Relaxed surfaces of Ca5MgZn8N8O2 (R-3m)

Miller indices refer to the conventional cell with roughly a = 3.4 Å, c = 87.4 Å. A slab's termination, or an adsorbate's site, needn't be the most stable one. Unless it was free, the lattice is the bulk crystal's, which may come from another functional.

A (0001) slab (5 Ca, 1 Mg, 8 N, 2 O and 8 Zn atoms), relaxed in r2SCAN with the first 16 atoms held:
24
Lattice="3.4013 0 0 -1.7006 2.9456 0 0 0 42.5053" pbc="T T F"
Zn 0 1.964 11.861
Zn 0 0 13.537
N 0 1.964 14.144
Ca 1.701 0.982 15.713
N 0 0 17.281
Zn 0 1.964 17.888
Zn 0 0 19.562
N 0 1.964 20.172
Ca 1.701 0.982 21.739
O 0 0 23.112
Mg 0 1.964 24.266
O 1.701 0.982 25.42
Ca 0 0 26.793
N 0 1.964 28.361
Zn 1.701 0.982 28.97
Zn 0 1.964 30.644
Zn 0 0 7.568
N 0 1.964 8.091
Ca 1.701 0.982 9.687
N 0 0 11.256
N 1.701 0.982 31.25
Ca 0 0 32.818
N 0 1.964 34.414
Zn 1.701 0.982 34.937

A (1 0 -1 22) slab (25 Ca, 5 Mg, 40 N, 10 O and 40 Zn atoms), relaxed in r2SCAN:
120
Lattice="3.4013 0 0 0 36.2903 0 0 0 27.3466" pbc="T T F"
Ca 0 6.768 7.375
N 1.701 8.524 7.529
Zn 0 3.831 7.639
N 1.701 4.884 7.709
Zn 0 9.518 7.756
Ca 0 15.342 8.606
Zn 0 12.44 8.692
N 0 2.073 8.81
N 1.701 13.444 8.862
N 1.701 17.043 8.872
Ca 1.701 0.286 8.985
Zn 1.701 27.413 9.012
Ca 1.701 30.365 9.047
N 0 28.449 9.143
Zn 0 18.039 9.15
O 0 32.006 9.227
Zn 1.701 3.084 9.29
O 0 34.948 9.367
Mg 1.701 33.558 9.468
Zn 1.701 5.691 9.599
N 0 10.559 9.67
Ca 1.701 8.566 9.895
Zn 0 20.894 10.044
Ca 0 23.785 9.951
N 0 6.728 10.07
N 1.701 25.555 10.058
N 1.701 21.898 10.186
Zn 1.701 11.489 10.292
Zn 0 26.519 10.632
Zn 1.701 14.111 10.806
N 0 19 11.034
N 1.701 3.867 11.14
Zn 0 29.07 11.111
Ca 1.701 16.952 11.245
Ca 0 2.027 11.348
Zn 0 4.958 11.447
N 0 15.128 11.374
O 1.701 0.384 11.468
Ca 0 31.954 11.515
O 1.701 33.633 11.483
Mg 0 35.218 11.483
Zn 1.701 19.906 11.648
N 1.701 30.095 11.572
Zn 0 7.457 12.002
N 1.701 12.225 12.21
Zn 1.701 22.521 12.154
N 1.701 8.554 12.448
Ca 0 10.364 12.352
N 0 27.214 12.533
Zn 0 13.322 12.617
Ca 1.701 25.361 12.642
N 0 23.52 12.685
Zn 1.701 28.299 12.925
N 0 5.691 13.382
Zn 0 15.803 13.367
Ca 1.701 3.814 13.565
N 1.701 20.588 13.571
Zn 1.701 30.774 13.551
O 0 35.395 13.634
Mg 1.701 0.612 13.673
O 0 2.12 13.713
Ca 0 18.758 13.673
Zn 1.701 6.741 13.796
N 1.701 16.927 13.776
Ca 1.701 33.701 13.782
Zn 0 21.712 13.98
N 0 31.824 13.965
Zn 1.701 9.216 14.421
Ca 1.701 12.154 14.705
N 0 13.995 14.662
Zn 0 24.193 14.729
N 0 10.301 14.814
N 1.701 28.961 14.899
Ca 0 27.151 14.995
N 1.701 25.29 15.137
Zn 1.701 14.994 15.193
Zn 0 30.058 15.344
Zn 1.701 17.609 15.698
Ca 0 5.561 15.832
N 1.701 7.42 15.774
O 1.701 0.84 15.879
Mg 0 2.297 15.863
O 1.701 3.882 15.864
Zn 0 32.557 15.9
N 0 22.387 15.973
Ca 0 35.489 15.999
Ca 1.701 20.563 16.102
Zn 0 8.445 16.235
N 1.701 33.648 16.206
N 0 18.515 16.313
Zn 1.701 23.404 16.54
Zn 0 10.996 16.714
Zn 1.701 26.026 17.055
N 1.701 15.617 17.161
N 1.701 11.96 17.289
Zn 0 16.621 17.302
N 0 30.787 17.277
Ca 0 13.73 17.395
Ca 1.701 28.949 17.452
N 0 26.956 17.677
Zn 1.701 31.824 17.747
Mg 1.701 3.957 17.879
O 0 2.567 17.98
O 0 5.509 18.12
Zn 1.701 34.431 18.057
N 0 9.066 18.204
Zn 0 19.476 18.197
Ca 1.701 7.15 18.3
Zn 1.701 10.102 18.335
Ca 1.701 0.939 18.361
N 1.701 20.472 18.475
N 1.701 24.071 18.485
N 0 35.442 18.537
Ca 0 22.173 18.74
Zn 0 25.075 18.654
Zn 0 27.997 19.59
N 1.701 32.631 19.638
Zn 0 33.684 19.707
N 1.701 28.991 19.818
Ca 0 30.747 19.971

A (1 0 -1 28) slab (25 Ca, 5 Mg, 40 N, 10 O and 40 Zn atoms), relaxed in r2SCAN with the first 34 atoms held:
120
Lattice="3.4013 0 0 0 40.0774 0 0 0 24.9239" pbc="T T F"
Ca 0 28.642 10.623
N 1.701 9.974 10.68
Zn 0 25.711 10.688
N 1.701 18.401 10.832
N 1.701 26.828 10.984
N 0 38.848 11.797
N 0 7.198 11.948
N 0 15.625 12.1
Zn 1.701 39.965 12.093
Zn 1.701 8.313 12.246
Ca 1.701 37.034 12.157
Ca 1.701 5.383 12.31
N 0 24.051 12.253
Zn 1.701 2.453 12.373
Zn 1.701 16.74 12.398
O 0 35.362 12.385
Zn 1.701 10.88 12.525
Ca 1.701 13.81 12.462
O 0 32.335 12.539
Mg 1.701 33.849 12.462
Ca 1.701 22.236 12.614
Zn 1.701 25.167 12.551
N 0 3.568 12.671
Zn 1.701 19.306 12.678
N 0 11.995 12.824
Zn 1.701 27.732 12.831
Ca 1.701 30.663 12.767
N 0 20.422 12.976
N 0 28.849 13.127
N 1.701 0.792 13.94
N 1.701 9.219 14.092
Zn 0 1.908 14.236
N 1.701 17.645 14.244
Ca 0 39.055 14.301
N 0 34.765 7.651
Ca 1.701 1.353 7.765
N 0 3.081 7.764
Ca 1.701 33.059 7.803
Zn 1.701 35.775 7.754
Zn 1.701 4.088 7.904
Ca 1.701 9.785 7.926
N 0 11.491 7.925
Zn 1.701 12.514 8.066
Ca 1.701 18.23 8.075
N 0 19.931 8.08
Zn 1.701 20.965 8.218
O 0 31.425 8.326
Zn 1.701 38.613 8.258
N 0 39.623 8.288
Zn 1.701 6.947 8.421
Ca 1.701 26.837 8.419
O 0 28.458 8.394
N 0 7.941 8.47
Mg 1.701 30.111 8.515
Zn 1.701 15.386 8.566
N 0 16.376 8.618
Zn 1.701 23.938 8.712
N 0 24.927 8.759
N 1.701 36.933 9.533
N 1.701 5.239 9.705
N 1.701 13.671 9.843
N 1.701 22.147 9.955
Ca 0 35.022 10.006
Zn 0 37.936 9.994
Ca 0 3.313 10.125
Zn 0 6.261 10.146
Zn 0 0.455 10.155
Zn 0 8.903 10.308
Ca 0 11.758 10.288
Zn 0 14.697 10.294
O 1.701 33.392 10.308
Ca 0 20.181 10.438
Zn 0 23.119 10.425
Mg 0 31.956 10.395
N 1.701 1.529 10.525
Zn 0 17.329 10.46
O 1.701 30.332 10.518
N 1.701 26.091 14.399
O 1.701 37.365 14.406
Zn 0 4.5 14.499
Ca 0 7.439 14.486
Zn 0 10.291 14.464
Mg 0 35.741 14.529
Zn 0 12.922 14.63
Ca 0 15.861 14.636
Zn 0 18.717 14.616
O 1.701 34.305 14.616
Zn 0 21.358 14.778
Ca 0 24.306 14.799
Zn 0 27.165 14.769
Zn 0 29.761 14.93
Ca 0 32.675 14.918
N 1.701 5.473 14.969
N 1.701 13.949 15.081
N 1.701 22.381 15.219
N 1.701 30.764 15.391
N 0 2.692 16.165
Zn 1.701 3.681 16.212
N 0 11.244 16.306
Zn 1.701 12.233 16.358
Mg 1.701 37.586 16.409
Ca 1.701 0.783 16.505
N 0 19.678 16.454
Zn 1.701 20.673 16.503
O 0 39.239 16.53
N 0 28.074 16.636
O 0 36.272 16.598
Zn 1.701 6.654 16.706
Zn 1.701 29.084 16.665
N 0 7.689 16.844
Ca 1.701 9.39 16.849
Zn 1.701 15.106 16.858
N 0 16.129 16.999
Ca 1.701 17.835 16.998
Zn 1.701 23.531 17.02
Ca 1.701 34.638 17.121
N 0 24.539 17.16
Ca 1.701 26.267 17.159
Zn 1.701 31.922 17.17
N 0 32.932 17.273

A (1 0 -1 10) slab (20 Ca, 4 Mg, 32 N, 8 O and 32 Zn atoms), relaxed in r2SCAN with the first 40 atoms held:
96
Lattice="3.4013 0 0 0 30.77 0 0 0 27.8371" pbc="T T F"
Ca 1.701 18.478 11.654
Zn 0 2.761 11.766
O 0 8.339 11.96
Zn 0 14.517 11.952
N 0 20.278 12.084
N 1.701 23.331 12.093
Zn 1.701 29.094 12.224
Mg 1.701 9.745 12.523
Ca 0 25.13 12.523
Zn 1.701 21.167 12.821
N 1.701 26.93 12.953
N 0 29.983 12.961
Zn 0 4.974 13.093
O 0 11.152 13.085
Zn 0 16.73 13.279
Ca 1.701 1.012 13.391
Ca 1.701 12.767 13.577
Zn 0 27.819 13.69
N 0 2.812 13.821
N 1.701 5.865 13.829
N 0 14.566 14.008
N 1.701 17.619 14.016
Zn 1.701 23.382 14.147
Ca 0 7.664 14.26
Ca 0 19.418 14.446
Zn 1.701 3.701 14.558
Zn 1.701 15.457 14.744
O 1.701 9.279 14.752
N 1.701 21.218 14.876
N 0 24.27 14.884
Zn 0 30.034 15.016
Mg 0 10.685 15.314
Ca 1.701 26.07 15.314
Zn 0 22.107 15.613
N 0 27.87 15.744
N 1.701 0.152 15.753
Zn 1.701 5.914 15.885
O 1.701 12.092 15.877
Zn 1.701 17.67 16.071
Ca 0 1.952 16.183
Zn 0 3.186 7.713
Ca 1.701 30.3 7.708
N 0 1.068 8.193
N 1.701 4.07 8.205
Ca 0 6.001 8.702
Zn 1.701 21.672 8.917
Zn 1.701 1.911 9.049
N 0 22.753 9.192
O 1.701 7.477 9.34
N 1.701 19.754 9.371
Ca 1.701 24.402 9.422
Zn 0 28.086 9.538
N 1.701 29.18 9.905
Zn 0 19.998 9.984
Mg 0 8.95 10.061
N 0 26.165 10.118
Zn 1.701 4.126 10.299
O 1.701 10.254 10.452
Ca 0 0.094 10.574
Ca 0 11.955 10.745
Zn 1.701 15.749 10.68
Zn 1.701 26.811 10.949
N 1.701 1.882 11.045
N 0 4.95 11.001
N 1.701 13.668 11.208
N 0 16.63 11.242
Zn 0 22.521 11.224
Ca 1.701 6.741 11.52
Ca 0 13.69 16.317
N 1.701 3.801 16.595
N 0 6.762 16.63
Zn 1.701 28.68 16.613
N 1.701 15.481 16.836
N 0 18.549 16.792
Zn 0 24.39 16.888
Ca 1.701 8.476 17.092
Zn 0 4.682 17.157
Ca 1.701 20.337 17.263
O 0 10.177 17.385
Zn 0 16.305 17.538
N 1.701 25.036 17.719
Mg 1.701 11.481 17.776
Zn 1.701 0.433 17.853
N 0 22.021 17.932
Zn 1.701 23.114 18.299
Ca 0 26.798 18.415
N 0 0.677 18.466
O 0 12.954 18.498
N 1.701 28.448 18.645
Zn 0 18.52 18.788
Zn 0 29.529 18.92
Ca 1.701 14.43 19.135
N 0 16.361 19.632
N 1.701 19.363 19.644
Zn 1.701 17.245 20.124
Ca 0 20.9 20.129
